Relaxed structures from a DFT study of these cases:
- an O vacancy with added NH near the interface of amorphous HfO2 on amorphous In2O3
- an O vacancy near the interface of amorphous HfO2 on amorphous In2O3

They can include metastable forms and reference structures, such as a clean host or a free molecule. Learned potentials proposed many of the starting structures, and made any amorphous part.

A periodic cell (HHf40In52NO157), relaxed in r2SCAN:
251
Lattice="11 0 0 0 11 0 0 0 26.2338" pbc="T T T"
O 10.874 9.512 0.009
Hf 7.709 8.162 0.206
Hf 5.566 5.508 0.323
O 9.516 7.168 0.257
O 5.832 9.492 0.252
O 10.984 4.598 0.406
O 3.881 6.481 0.524
In 9.831 0.256 0.626
O 1.058 0.854 0.567
In 1.799 5.723 0.566
O 7.725 0.893 0.742
O 2.712 3.704 0.99
O 2.786 9.694 1.112
In 5.721 0.366 1.385
In 0.756 2.935 1.415
In 4.316 8.316 1.42
O 3.772 1.294 1.59
O 6.489 7.213 1.64
O 8.655 9.355 1.664
O 9.897 2.009 1.885
In 10.709 8.342 1.895
In 7.919 2.885 2.038
O 5.564 4.63 2.1
O 1.496 7.263 2.076
In 2.114 0.168 2.447
O 6.088 2.04 2.635
In 4.175 3.089 2.696
O 1.003 4.769 2.897
O 8.242 4.743 3.021
O 0.187 10.202 3.061
O 5.609 10.177 3.212
O 1.363 1.97 3.287
In 7.47 9.186 3.326
In 6.483 5.951 3.45
O 4.242 7.511 3.395
In 10.14 5.349 3.612
O 10.015 7.471 3.74
In 2.345 6.451 3.785
In 10.276 1.437 3.908
O 8.236 2.004 4.083
O 3.487 4.523 4.176
O 7.143 7.586 4.501
O 2.665 10.567 4.493
In 6.324 0.957 4.559
O 4.332 2.005 4.643
In 1.559 3.618 4.664
O 10.414 3.428 4.755
In 4.217 9.052 4.852
O 7.877 10.44 4.93
In 0.776 9.596 5.031
O 2.223 8.053 5.278
O 6.401 5.011 5.409
In 8.285 3.585 5.506
O 1.255 5.598 5.565
In 8.94 7.526 5.649
O 10.697 0.475 5.686
O 9.215 5.496 5.668
In 4.784 3.717 5.814
In 3.184 0.873 6.129
O 6.677 2.386 6.215
O 5.08 10.686 6.159
O 1.816 2.562 6.44
O 10.348 8.9 6.464
O 4.6 7.91 6.637
In 8.971 10.558 6.655
In 10.741 4.945 7.017
In 2.607 6.732 6.99
In 6.005 6.334 7.145
O 4.163 5.193 7.238
O 7.566 7.887 7.185
O 9.617 3.103 7.415
In 0.312 1.585 7.528
O 4.197 2.335 7.459
O 1.866 10.896 7.593
In 5.984 1.356 7.867
In 5.707 9.321 7.879
O 1.555 5.021 8.132
O 7.383 10.756 8.073
O 10.069 6.474 8.296
O 10.098 0.106 8.387
In 2.951 3.606 8.536
O 7.265 5.135 8.586
O 1.677 7.699 8.568
In 0.343 9.267 8.563
O 4.684 10.944 9.007
In 8.251 7.161 9.085
O 5.929 7.628 9.106
In 8.678 3.482 9.328
O 1.495 2.156 9.363
In 2.639 0.33 9.598
O 6.611 2.366 9.597
In 0.689 6.068 9.708
O 9.536 8.856 9.69
O 10.432 4.359 9.955
In 8.605 10.799 9.99
O 4.027 4.143 10.195
In 6.014 4.472 10.169
O 1.3 9.979 10.41
O 9.314 1.8 10.623
O 6.659 9.989 10.841
In 5.576 0.805 10.853
In 0.337 2.891 11.078
O 7.895 7.291 11.182
O 3.548 7.403 11.19
In 5.662 7.981 11.165
O 7.815 4.251 11.284
O 3.594 1.063 11.366
O 0.434 7.16 11.44
O 1.643 4.739 11.519
O 5.718 5.88 11.733
In 9.653 8.267 11.815
In 1.967 8.596 11.828
In 3.632 5.419 11.948
O 9.02 10.3 12.057
In 8.264 2.582 12.419
O 6.707 1.191 12.505
O 0.957 1.611 12.736
In 7.653 5.839 12.745
O 10.213 3.684 12.857
In 0.205 5.517 12.945
H 3.824 9.909 12.928
In 3.04 2.237 13.024
O 4.425 3.723 13.12
O 5.814 8.683 13.195
In 7.193 10.26 13.229
In 10.499 0.012 13.303
O 0.131 9.036 13.301
O 9.474 6.774 13.4
N 3.171 9.297 13.416
O 9.257 1.578 14.007
O 7.192 3.531 14.154
O 1.572 3.974 14.226
O 3.95 6.125 14.155
O 3.662 1.097 14.64
Hf 0.108 2.682 14.6
O 6.683 6.064 14.575
O 0.77 6.475 14.728
O 8.698 9.294 14.688
Hf 5.378 4.355 14.803
Hf 4.527 8.111 14.754
In 2.229 10.498 14.832
O 6.884 0.386 15.148
O 0.476 0.582 15.138
Hf 10.434 8.065 15.117
Hf 2.409 5.539 15.517
Hf 7.926 2.244 15.602
O 9.672 3.671 15.637
O 1.208 8.858 15.696
O 3.582 3.903 15.932
O 6.155 8.454 15.859
O 3.851 9.789 16.099
Hf 4.92 0.662 16.205
O 5.894 2.647 16.253
O 9.227 6.559 16.262
O 3.333 7.215 16.334
Hf 7.155 6.866 16.443
Hf 8.078 10.112 16.483
O 9.125 0.875 16.588
O 0.884 2.484 16.603
O 5.697 5.396 16.707
O 10.052 9.419 16.889
Hf 9.396 4.77 17.283
Hf 0.076 0.801 17.397
O 1.72 5.096 17.368
Hf 2.267 8.571 17.376
O 8.034 3.268 17.462
O 6.253 10.756 17.485
O 3.661 1.213 17.64
Hf 2.562 3.163 17.647
O 7.84 8.404 17.752
O 1.52 10.46 17.859
Hf 6.238 4.023 17.999
O 0.658 7.528 18.128
O 7.651 5.65 18.241
O 4.393 3.49 18.551
O 10.6 4.486 18.792
Hf 9.915 8.652 18.799
O 8.484 10.408 18.817
O 10.071 1.592 19.037
O 1.488 1.707 18.954
Hf 6.572 9.7 19.12
O 3.155 9.075 19.201
Hf 2.918 0.186 19.37
Hf 1.204 5.862 19.365
O 5.835 7.862 19.362
O 2.124 3.927 19.634
O 3.145 6.299 19.573
O 9.061 7.219 19.896
O 4.959 10.738 19.911
Hf 0.234 2.959 20.132
O 6.137 4.491 20.082
Hf 7.146 6.426 20.209
O 10.508 9.921 20.237
Hf 8.94 0.621 20.426
Hf 4.089 3.696 20.521
Hf 4.027 7.702 20.505
O 7.203 1.817 20.589
O 0.514 7.437 20.653
O 3.669 1.73 20.775
O 7.186 10.259 21.055
O 0.284 4.934 21.187
O 1.929 10.777 21.211
O 9.579 2.509 21.342
O 8.429 5.155 21.286
Hf 5.621 0.796 21.53
O 5.482 6.677 21.505
Hf 0.851 9.119 21.724
Hf 7.45 3.507 21.826
Hf 9.902 6.551 21.833
O 1.089 2.49 21.992
O 3.194 4.741 21.983
O 7.802 7.614 21.986
O 2.79 8.084 22.045
O 5.372 2.872 22.146
O 9.33 0.138 22.37
O 10.015 8.544 22.634
O 4.257 10.948 22.728
Hf 2.469 1.082 22.821
Hf 8.047 9.575 22.878
Hf 1.316 4.465 23.021
O 6.463 4.799 23.196
O 0.645 6.477 23.215
Hf 10.231 1.804 23.284
Hf 6.495 6.818 23.373
O 6.786 0.335 23.513
O 8.207 2.786 23.508
Hf 4.442 4.415 23.613
O 6.162 8.848 23.636
O 0.813 0.616 23.824
O 2.995 2.839 23.815
O 1.159 9.056 23.815
O 9.203 6.3 23.888
O 10.75 3.674 24.005
O 4.569 6.451 23.97
Hf 2.63 7.328 24.005
O 2.499 5.247 24.508
Hf 5.032 10.321 24.532
Hf 10.474 7.889 24.678
O 8.584 9.032 24.795
O 3.139 0.445 24.867
O 3.529 8.93 24.909
O 9.36 1.134 25.018
Hf 7.435 1.785 25.099
In 9.397 4.773 25.327
O 6.892 6.571 25.418
O 4.979 3.902 25.509
O 5.486 1.148 25.579
O 1.282 7.398 25.605
Hf 1.784 10.102 25.557
In 3.54 2.261 25.874
O 7.839 3.613 26.18

A periodic cell (HHf40In52NO157), relaxed in r2SCAN:
251
Lattice="11 0 0 0 11 0 0 0 26.2338" pbc="T T T"
O 10.882 9.497 0.02
Hf 7.722 8.142 0.212
Hf 5.606 5.475 0.332
O 9.526 7.149 0.26
O 5.834 9.468 0.272
O 10.991 4.583 0.429
O 3.911 6.44 0.521
In 9.835 0.242 0.623
O 1.068 0.837 0.577
In 1.819 5.699 0.55
O 7.733 0.881 0.745
O 2.725 3.684 0.998
O 2.788 9.676 1.115
In 5.732 0.344 1.397
In 0.771 2.916 1.426
In 4.306 8.285 1.397
O 3.785 1.274 1.599
O 6.529 7.169 1.641
O 8.672 9.344 1.668
O 9.913 1.987 1.89
In 10.735 8.325 1.899
In 7.935 2.861 2.045
O 5.585 4.602 2.112
O 1.522 7.238 2.069
In 2.128 0.148 2.453
O 6.105 2.018 2.642
In 4.192 3.067 2.704
O 1.03 4.749 2.915
O 8.255 4.703 3.066
O 0.213 10.176 3.087
O 5.636 10.169 3.243
O 1.384 1.948 3.299
In 7.496 9.172 3.333
O 4.268 7.489 3.377
In 6.496 5.935 3.455
In 10.163 5.322 3.613
O 10.024 7.438 3.724
In 2.367 6.427 3.781
In 10.298 1.402 3.91
O 8.26 1.967 4.084
O 3.509 4.502 4.19
O 7.157 7.572 4.505
O 2.708 10.546 4.492
In 6.356 0.94 4.564
O 4.361 1.986 4.649
In 1.577 3.595 4.68
O 10.433 3.399 4.752
In 4.252 9.028 4.84
O 7.898 10.408 4.953
In 0.824 9.589 5.063
O 2.257 8.027 5.272
O 6.427 5 5.414
In 8.318 3.571 5.493
O 1.285 5.573 5.583
In 8.964 7.506 5.632
O 10.717 0.452 5.695
O 9.256 5.479 5.688
In 4.814 3.703 5.818
In 3.213 0.858 6.122
O 6.712 2.379 6.211
O 5.113 10.677 6.195
O 1.839 2.538 6.458
O 10.376 8.866 6.468
O 4.641 7.891 6.618
In 9 10.528 6.671
In 10.777 4.929 7.044
In 2.649 6.697 6.985
In 6.042 6.314 7.147
O 7.612 7.863 7.188
O 4.205 5.17 7.264
O 4.231 2.314 7.447
O 9.659 3.082 7.427
In 0.337 1.554 7.536
O 1.887 10.846 7.544
In 6.018 1.34 7.852
In 5.751 9.301 7.862
O 1.601 4.978 8.149
O 7.405 10.738 8.09
O 10.133 0.072 8.397
O 10.119 6.435 8.352
In 2.984 3.557 8.55
O 7.295 5.101 8.589
O 1.711 7.652 8.551
In 0.347 9.187 8.563
O 4.681 10.967 9.047
In 8.287 7.128 9.087
O 5.948 7.609 9.081
In 8.732 3.476 9.345
O 1.574 2.07 9.404
In 2.639 0.222 9.553
O 6.625 2.323 9.602
In 0.765 6.02 9.744
O 9.552 8.837 9.69
O 10.518 4.287 9.963
In 8.646 10.78 10.011
O 4.064 3.976 10.245
In 6.039 4.42 10.162
O 1.343 9.89 10.386
O 9.323 1.782 10.627
In 5.618 0.782 10.838
O 6.654 9.956 10.83
In 0.363 2.81 11.122
O 3.554 7.334 11.121
In 5.649 7.949 11.13
O 7.937 7.263 11.161
O 7.844 4.231 11.285
O 0.481 7.132 11.458
O 3.603 0.79 11.614
O 1.682 4.696 11.552
O 5.74 5.844 11.691
In 9.696 8.245 11.809
In 3.666 5.389 11.946
In 2.043 8.571 11.882
O 9.006 10.264 12.068
H 3.552 10.969 12.198
In 8.275 2.563 12.43
O 6.712 1.165 12.499
In 7.654 5.858 12.732
O 1.002 1.625 12.794
O 10.217 3.669 12.875
In 0.22 5.495 12.953
O 4.472 3.701 13.118
In 2.952 2.379 13.217
O 5.954 8.497 13.157
In 7.132 10.209 13.197
O 0.145 8.975 13.326
N 3.313 9.369 13.325
O 9.486 6.76 13.407
In 10.255 10.818 13.626
O 9.244 1.582 14.038
O 3.945 6.138 14.107
O 7.189 3.451 14.166
O 1.584 3.954 14.247
Hf 0.093 2.651 14.603
O 6.723 5.979 14.588
Hf 4.49 8.171 14.627
O 3.616 1.132 14.71
O 8.77 9.387 14.653
In 2.229 10.457 14.697
Hf 5.416 4.318 14.819
O 0.763 6.417 14.774
Hf 10.451 7.992 15.15
O 6.863 0.357 15.15
O 0.49 0.563 15.18
Hf 2.454 5.551 15.527
Hf 7.912 2.21 15.64
O 9.658 3.646 15.657
O 1.194 8.864 15.694
O 6.186 8.475 15.773
O 3.59 3.886 15.916
O 3.822 9.798 16.1
Hf 4.891 0.629 16.217
O 5.891 2.635 16.278
O 9.182 6.545 16.262
O 3.357 7.232 16.296
Hf 7.1 6.864 16.439
Hf 8.048 10.074 16.497
O 9.129 0.825 16.592
O 0.888 2.49 16.605
O 5.673 5.38 16.717
O 10.01 9.322 16.885
Hf 9.37 4.762 17.287
Hf 2.297 8.594 17.337
Hf 0.091 0.81 17.411
O 1.775 5.097 17.381
O 8.029 3.245 17.494
O 6.25 10.748 17.507
Hf 2.566 3.154 17.65
O 3.66 1.196 17.674
O 7.785 8.384 17.759
O 1.479 10.44 17.906
Hf 6.232 4.011 18.013
O 0.686 7.516 18.109
O 7.63 5.636 18.251
O 4.388 3.481 18.56
O 10.61 4.491 18.774
Hf 9.948 8.633 18.817
O 8.495 10.379 18.822
O 10.063 1.595 19.041
O 1.483 1.706 18.958
Hf 6.576 9.685 19.135
O 3.16 9.064 19.192
Hf 1.217 5.862 19.348
Hf 2.913 0.175 19.382
O 5.824 7.852 19.37
O 2.121 3.917 19.641
O 3.159 6.274 19.6
O 9.053 7.214 19.895
O 4.954 10.715 19.935
Hf 0.228 2.963 20.132
O 6.13 4.48 20.097
Hf 7.14 6.417 20.209
O 10.511 9.925 20.254
Hf 8.945 0.608 20.428
Hf 4.082 3.692 20.528
Hf 4.024 7.702 20.505
O 7.204 1.806 20.597
O 0.499 7.447 20.629
O 3.668 1.721 20.786
O 7.193 10.253 21.065
O 0.28 4.933 21.185
O 1.929 10.77 21.225
O 9.579 2.504 21.349
O 8.428 5.148 21.286
Hf 5.622 0.788 21.537
O 5.48 6.674 21.509
Hf 0.851 9.113 21.729
Hf 7.449 3.5 21.83
Hf 9.902 6.544 21.828
O 1.087 2.487 21.996
O 3.192 4.732 21.995
O 7.805 7.606 21.994
O 2.785 8.085 22.045
O 5.372 2.864 22.156
O 9.332 0.134 22.378
O 10.017 8.535 22.638
O 4.261 10.943 22.742
Hf 2.471 1.078 22.828
Hf 8.054 9.568 22.886
Hf 1.316 4.461 23.019
O 6.463 4.794 23.2
O 0.663 6.479 23.199
Hf 10.234 1.802 23.286
Hf 6.482 6.815 23.37
O 6.793 0.33 23.527
O 8.208 2.785 23.517
Hf 4.445 4.404 23.619
O 6.168 8.844 23.645
O 0.815 0.615 23.833
O 3.001 2.829 23.825
O 1.16 9.053 23.822
O 9.23 6.286 23.892
O 10.757 3.67 24.015
O 4.559 6.444 23.961
Hf 2.63 7.32 24.001
O 2.495 5.236 24.518
Hf 5.035 10.313 24.539
Hf 10.48 7.877 24.678
O 8.594 9.022 24.803
O 3.144 0.435 24.875
O 3.533 8.917 24.918
O 9.364 1.134 25.024
Hf 7.437 1.778 25.102
In 9.408 4.766 25.34
O 6.898 6.564 25.41
O 4.993 3.883 25.51
O 5.492 1.131 25.593
O 1.286 7.382 25.605
Hf 1.788 10.094 25.559
In 3.552 2.246 25.881
O 7.837 3.617 26.197

A periodic cell (HHf40In52NO157, charge +1, net moment 1 μB), relaxed in r2SCAN:
251
Lattice="11 0 0 0 11 0 0 0 26.2338" pbc="T T T"
O 10.892 9.503 0.009
Hf 7.724 8.154 0.221
Hf 5.535 5.521 0.317
O 9.531 7.18 0.29
O 5.844 9.49 0.252
O 10.986 4.587 0.395
O 3.857 6.496 0.538
In 9.843 0.243 0.641
O 1.066 0.853 0.561
In 1.783 5.724 0.624
O 7.735 0.88 0.745
O 2.716 3.704 0.99
O 2.796 9.697 1.113
In 5.726 0.368 1.382
In 0.758 2.925 1.396
In 4.325 8.325 1.443
O 3.777 1.296 1.583
O 6.471 7.232 1.653
O 8.651 9.361 1.678
O 9.899 2.011 1.881
In 10.698 8.354 1.911
In 7.92 2.881 2.033
O 5.554 4.641 2.092
O 1.488 7.293 2.103
In 2.116 0.173 2.442
O 6.086 2.047 2.632
In 4.171 3.097 2.688
O 0.987 4.794 2.882
O 8.221 4.73 3.054
O 0.174 10.226 3.056
O 5.594 10.181 3.211
O 1.363 1.983 3.281
In 7.452 9.183 3.332
O 4.23 7.521 3.422
In 6.46 5.957 3.454
In 10.123 5.375 3.609
In 2.334 6.475 3.807
O 9.993 7.496 3.762
In 10.28 1.457 3.902
O 8.233 1.993 4.082
O 3.477 4.534 4.171
O 7.118 7.59 4.516
O 2.65 10.575 4.487
In 6.306 0.965 4.555
O 4.32 2.012 4.639
In 1.549 3.638 4.646
O 10.405 3.453 4.76
In 4.196 9.067 4.87
In 0.75 9.614 5.026
O 7.827 10.432 4.951
O 2.194 8.08 5.309
O 6.37 5.019 5.416
In 8.253 3.6 5.471
O 1.239 5.619 5.559
O 10.674 0.488 5.681
O 9.179 5.511 5.658
In 8.903 7.539 5.677
In 4.756 3.725 5.813
In 3.158 0.894 6.114
O 6.662 2.389 6.214
O 5.052 10.697 6.18
O 1.798 2.59 6.428
O 10.311 8.926 6.474
O 4.562 7.919 6.665
In 8.931 10.602 6.652
In 10.71 4.948 6.979
In 2.569 6.758 7.012
In 5.969 6.341 7.141
O 4.125 5.207 7.238
O 7.508 7.896 7.208
O 9.591 3.121 7.417
In 0.291 1.609 7.512
O 4.171 2.35 7.467
O 1.846 10.926 7.57
In 5.958 1.371 7.87
In 5.674 9.336 7.888
O 1.508 5.041 8.123
O 7.353 10.769 8.112
O 10.001 6.477 8.275
O 10.058 0.136 8.373
In 2.933 3.646 8.529
In 0.278 9.28 8.515
O 7.221 5.176 8.612
O 1.646 7.721 8.624
O 4.671 10.965 9.046
In 8.191 7.182 9.115
O 5.879 7.68 9.166
O 1.471 2.197 9.345
In 8.641 3.506 9.318
In 2.617 0.377 9.57
O 6.579 2.407 9.598
In 0.6 6.067 9.679
O 9.479 8.864 9.702
O 10.383 4.372 9.994
In 8.597 10.825 9.994
O 3.993 4.233 10.188
In 5.986 4.513 10.202
O 1.186 10.074 10.31
O 9.285 1.823 10.621
In 5.555 0.881 10.873
O 6.614 10.036 10.963
In 0.329 2.895 11.071
O 7.817 7.321 11.247
In 5.628 8.025 11.222
O 3.562 1.171 11.336
O 7.788 4.29 11.299
O 0.342 7.157 11.408
O 3.517 7.471 11.428
O 1.621 4.758 11.537
In 1.84 8.627 11.631
O 5.677 5.918 11.783
In 9.578 8.274 11.842
In 3.601 5.417 11.992
O 9.005 10.327 12.068
In 8.281 2.627 12.418
O 6.675 1.292 12.543
O 0.94 1.614 12.724
In 7.603 5.825 12.819
H 3.871 10.124 12.75
O 10.224 3.682 12.874
In 0.173 5.526 12.931
N 2.884 9.945 12.926
In 3.022 2.27 13.054
O 4.468 3.707 13.12
In 7.162 10.333 13.213
In 10.518 0.003 13.29
O 5.576 8.871 13.266
O 0.129 9.009 13.271
O 9.438 6.761 13.426
O 9.258 1.582 13.994
O 7.266 3.726 14.195
O 1.626 3.929 14.229
O 3.938 6.061 14.19
Hf 0.142 2.655 14.592
O 6.495 6.307 14.6
O 3.654 1.171 14.698
O 0.765 6.437 14.727
O 8.73 9.285 14.678
Hf 5.357 4.373 14.819
Hf 4.829 7.932 14.901
In 2.297 10.524 14.883
O 6.933 0.372 15.143
O 0.489 0.554 15.119
Hf 10.474 8.069 15.094
Hf 2.409 5.518 15.529
Hf 7.975 2.251 15.584
O 9.721 3.634 15.648
O 1.31 8.822 15.617
O 4.038 9.726 15.81
O 3.625 3.906 15.955
O 6.341 8.472 16.003
Hf 4.995 0.656 16.167
O 5.945 2.627 16.213
O 9.276 6.49 16.258
O 3.397 7.182 16.375
Hf 8.126 10.088 16.489
O 9.157 0.862 16.569
O 0.933 2.441 16.596
Hf 7.29 6.822 16.556
O 5.801 5.359 16.734
O 10.117 9.384 16.872
Hf 9.463 4.702 17.31
Hf 0.115 0.764 17.387
O 1.739 5.051 17.378
Hf 2.244 8.484 17.385
O 8.086 3.217 17.47
O 6.289 10.726 17.488
O 3.727 1.14 17.626
Hf 2.608 3.117 17.653
O 7.955 8.355 17.817
O 1.602 10.425 17.767
Hf 6.298 3.975 18.024
O 0.668 7.47 18.11
O 7.738 5.594 18.287
O 4.45 3.428 18.546
O 10.653 4.428 18.815
Hf 9.945 8.619 18.821
O 8.53 10.393 18.799
O 1.541 1.65 18.941
O 10.123 1.554 19.031
O 3.195 9.033 19.146
Hf 6.616 9.667 19.125
O 5.887 7.818 19.343
Hf 2.975 0.136 19.357
Hf 1.249 5.809 19.393
O 2.179 3.877 19.629
O 3.177 6.284 19.569
O 9.099 7.198 19.933
O 4.994 10.655 19.938
Hf 0.288 2.902 20.14
O 6.17 4.465 20.092
O 10.55 9.899 20.235
Hf 7.182 6.401 20.255
Hf 8.98 0.592 20.425
Hf 4.142 3.641 20.526
Hf 4.066 7.686 20.502
O 7.238 1.784 20.584
O 0.551 7.411 20.64
O 3.724 1.676 20.76
O 7.242 10.222 21.046
O 0.339 4.895 21.185
O 1.975 10.729 21.198
O 9.625 2.465 21.341
O 8.478 5.113 21.296
Hf 5.668 0.75 21.548
O 5.507 6.674 21.516
Hf 0.889 9.084 21.735
Hf 7.487 3.472 21.833
Hf 9.944 6.515 21.849
O 1.137 2.445 21.988
O 3.242 4.7 21.968
O 7.832 7.57 22.008
O 2.823 8.051 22.043
O 5.412 2.829 22.153
O 9.363 0.102 22.37
O 10.044 8.51 22.637
O 4.285 10.915 22.73
Hf 2.507 1.044 22.82
Hf 8.081 9.544 22.884
Hf 1.362 4.426 23.023
O 6.492 4.78 23.182
O 0.68 6.441 23.206
Hf 10.265 1.759 23.29
Hf 6.521 6.797 23.405
O 6.813 0.313 23.494
O 8.25 2.769 23.515
Hf 4.473 4.389 23.614
O 6.187 8.828 23.635
O 0.847 0.569 23.817
O 3.023 2.811 23.808
O 1.184 9.016 23.823
O 9.235 6.271 23.907
O 10.795 3.629 23.998
O 4.604 6.423 24.002
Hf 2.65 7.297 24.02
O 2.539 5.218 24.491
Hf 5.05 10.293 24.542
Hf 10.492 7.864 24.698
O 8.599 9.003 24.799
O 3.163 0.428 24.867
O 3.545 8.911 24.914
O 9.382 1.093 25.015
Hf 7.458 1.757 25.101
In 9.415 4.708 25.297
O 6.914 6.551 25.441
O 4.994 3.892 25.516
O 5.506 1.134 25.566
O 1.291 7.355 25.61
Hf 1.8 10.092 25.553
In 3.553 2.253 25.872
O 7.866 3.572 26.173

A periodic cell (HHf40In52NO157, charge +1, net moment 1 μB), relaxed in r2SCAN:
251
Lattice="11 0 0 0 11 0 0 0 26.2338" pbc="T T T"
O 10.879 9.492 0.011
Hf 7.718 8.136 0.217
Hf 5.593 5.473 0.329
O 9.527 7.146 0.266
O 5.834 9.461 0.264
O 10.986 4.582 0.424
O 3.9 6.439 0.52
In 9.833 0.233 0.632
O 1.067 0.835 0.567
In 1.812 5.697 0.573
O 7.73 0.876 0.749
O 2.724 3.68 0.992
O 2.787 9.681 1.111
In 5.73 0.338 1.394
In 0.768 2.91 1.409
In 4.3 8.285 1.393
O 3.787 1.273 1.594
O 6.52 7.166 1.637
O 8.669 9.341 1.667
O 9.912 1.987 1.886
In 10.735 8.325 1.89
In 7.931 2.853 2.042
O 5.587 4.598 2.107
O 1.527 7.253 2.075
In 2.129 0.153 2.446
O 6.102 2.013 2.645
In 4.192 3.066 2.699
O 1.027 4.759 2.898
O 8.246 4.688 3.088
O 0.205 10.187 3.067
O 5.633 10.164 3.237
O 1.382 1.955 3.287
In 7.496 9.175 3.335
O 4.27 7.489 3.376
In 6.483 5.94 3.45
In 10.16 5.334 3.6
O 10.04 7.453 3.731
In 2.372 6.434 3.781
In 10.305 1.417 3.909
O 8.263 1.958 4.081
O 3.511 4.508 4.178
O 7.167 7.568 4.499
O 2.695 10.553 4.494
In 6.349 0.94 4.563
O 4.353 1.991 4.652
In 1.582 3.603 4.659
O 10.436 3.415 4.758
In 4.246 9.039 4.826
In 0.809 9.579 5.027
O 7.893 10.406 4.96
O 2.254 8.038 5.274
In 8.296 3.59 5.449
O 6.411 5.004 5.409
O 1.288 5.585 5.568
In 8.973 7.519 5.636
O 10.735 0.462 5.692
O 9.238 5.489 5.668
In 4.802 3.704 5.817
In 3.211 0.863 6.125
O 6.708 2.387 6.207
O 5.119 10.686 6.167
O 1.852 2.557 6.442
O 10.388 8.884 6.469
O 4.634 7.896 6.608
In 9.013 10.546 6.658
In 10.769 4.93 6.997
In 2.634 6.72 6.986
In 6.039 6.324 7.123
O 7.604 7.891 7.173
O 4.19 5.183 7.25
O 9.667 3.092 7.428
In 0.347 1.585 7.526
O 4.226 2.317 7.473
O 1.907 10.886 7.6
In 5.755 9.312 7.819
In 6.024 1.348 7.852
O 1.572 5.009 8.137
O 7.432 10.749 8.107
O 10.093 6.46 8.288
O 10.151 0.09 8.388
In 2.985 3.607 8.532
O 7.292 5.138 8.595
O 1.718 7.691 8.581
In 0.381 9.254 8.552
O 4.746 10.917 9.011
In 8.283 7.155 9.072
O 5.968 7.623 9.06
In 8.712 3.49 9.315
O 1.539 2.151 9.372
In 2.687 0.319 9.582
O 6.644 2.36 9.587
In 0.701 6.066 9.698
O 9.562 8.841 9.691
O 10.442 4.38 10.001
In 8.671 10.806 9.974
O 4.048 4.139 10.211
In 6.034 4.459 10.165
O 1.328 9.986 10.416
O 9.354 1.808 10.614
In 5.624 0.79 10.827
O 6.669 9.941 10.965
In 0.378 2.897 11.07
In 5.71 7.951 11.094
O 7.887 7.302 11.2
O 3.621 7.436 11.2
O 7.829 4.254 11.278
O 3.642 0.987 11.373
O 0.455 7.161 11.434
O 1.676 4.754 11.535
O 5.733 5.889 11.746
In 9.668 8.261 11.812
In 1.994 8.583 11.789
In 3.655 5.421 11.961
O 9.08 10.32 12.028
In 8.313 2.598 12.412
O 6.734 1.239 12.478
O 1.009 1.618 12.723
In 7.68 5.8 12.755
O 10.238 3.672 12.863
In 0.226 5.513 12.945
H 4.826 9.57 12.929
In 3.097 2.182 13.002
O 4.427 3.708 13.125
In 10.58 0.027 13.25
O 5.548 8.998 13.242
In 7.291 10.361 13.235
O 0.123 9.03 13.312
O 9.488 6.758 13.386
N 3.003 8.997 13.596
O 9.273 1.547 13.993
O 7.212 3.548 14.164
O 1.565 3.968 14.246
O 3.941 6.072 14.23
O 6.657 6.091 14.547
O 3.717 1.004 14.598
Hf 0.12 2.665 14.606
O 0.761 6.46 14.745
O 8.643 9.262 14.654
Hf 5.372 4.346 14.813
In 2.254 10.485 14.882
Hf 4.427 8.02 14.973
O 6.897 0.389 15.142
O 0.502 0.57 15.12
Hf 10.435 8.051 15.105
Hf 2.372 5.474 15.543
Hf 7.94 2.239 15.6
O 9.68 3.643 15.645
O 1.216 8.832 15.716
O 6.158 8.425 15.838
O 3.579 3.861 15.95
Hf 4.935 0.658 16.226
O 9.227 6.524 16.246
O 3.832 9.75 16.176
O 5.899 2.623 16.253
Hf 7.181 6.84 16.439
O 3.293 7.155 16.444
Hf 8.074 10.094 16.473
O 9.134 0.851 16.58
O 0.888 2.462 16.608
O 5.711 5.379 16.698
O 10.028 9.358 16.85
Hf 9.405 4.746 17.296
Hf 0.069 0.803 17.414
O 1.687 5.052 17.385
Hf 2.209 8.55 17.449
O 8.037 3.248 17.465
O 6.258 10.732 17.471
O 3.644 1.191 17.632
Hf 2.561 3.135 17.678
O 7.821 8.383 17.743
O 1.481 10.437 17.89
Hf 6.243 4.008 18.007
O 7.657 5.633 18.237
O 0.618 7.495 18.152
O 4.4 3.463 18.56
O 10.589 4.458 18.817
Hf 9.884 8.635 18.797
O 8.485 10.387 18.804
O 10.068 1.574 19.046
O 1.486 1.692 18.964
Hf 6.567 9.683 19.125
O 3.138 9.067 19.236
Hf 2.914 0.171 19.397
Hf 1.192 5.831 19.397
O 5.83 7.851 19.371
O 3.128 6.298 19.561
O 2.13 3.906 19.654
O 9.055 7.205 19.898
O 4.965 10.732 19.902
O 6.142 4.473 20.08
Hf 0.232 2.936 20.156
Hf 7.145 6.408 20.22
O 10.495 9.889 20.241
Hf 8.94 0.594 20.435
Hf 4.099 3.671 20.537
Hf 4.024 7.676 20.52
O 7.207 1.794 20.593
O 0.517 7.402 20.679
O 3.665 1.706 20.786
O 7.194 10.235 21.051
O 0.285 4.903 21.203
O 1.918 10.761 21.218
O 8.433 5.132 21.284
O 9.579 2.481 21.354
Hf 5.629 0.773 21.542
O 5.482 6.651 21.506
Hf 0.847 9.095 21.731
Hf 7.458 3.484 21.834
Hf 9.901 6.526 21.849
O 1.089 2.463 22.007
O 3.2 4.722 21.986
O 7.803 7.587 21.992
O 5.378 2.847 22.147
O 2.789 8.063 22.055
O 9.334 0.112 22.376
O 10.016 8.518 22.641
O 4.257 10.918 22.726
Hf 2.473 1.06 22.833
Hf 8.052 9.551 22.887
Hf 1.322 4.437 23.039
O 6.465 4.779 23.194
O 0.646 6.446 23.231
Hf 10.234 1.777 23.297
Hf 6.496 6.797 23.383
O 6.786 0.318 23.506
O 8.213 2.771 23.519
Hf 4.446 4.397 23.622
O 6.165 8.829 23.634
O 0.818 0.59 23.839
O 2.998 2.82 23.818
O 1.161 9.031 23.82
O 9.206 6.273 23.894
O 10.758 3.644 24.022
O 4.57 6.433 23.968
Hf 2.632 7.307 24.015
O 2.509 5.223 24.518
Hf 5.035 10.298 24.534
Hf 10.48 7.863 24.687
O 8.586 9.005 24.799
O 3.148 0.427 24.866
O 3.533 8.908 24.92
O 9.357 1.107 25.023
Hf 7.436 1.769 25.107
In 9.405 4.75 25.336
O 6.901 6.551 25.416
O 4.997 3.871 25.508
O 5.494 1.116 25.584
O 1.287 7.373 25.614
Hf 1.784 10.091 25.555
In 3.553 2.238 25.879
O 7.84 3.599 26.194
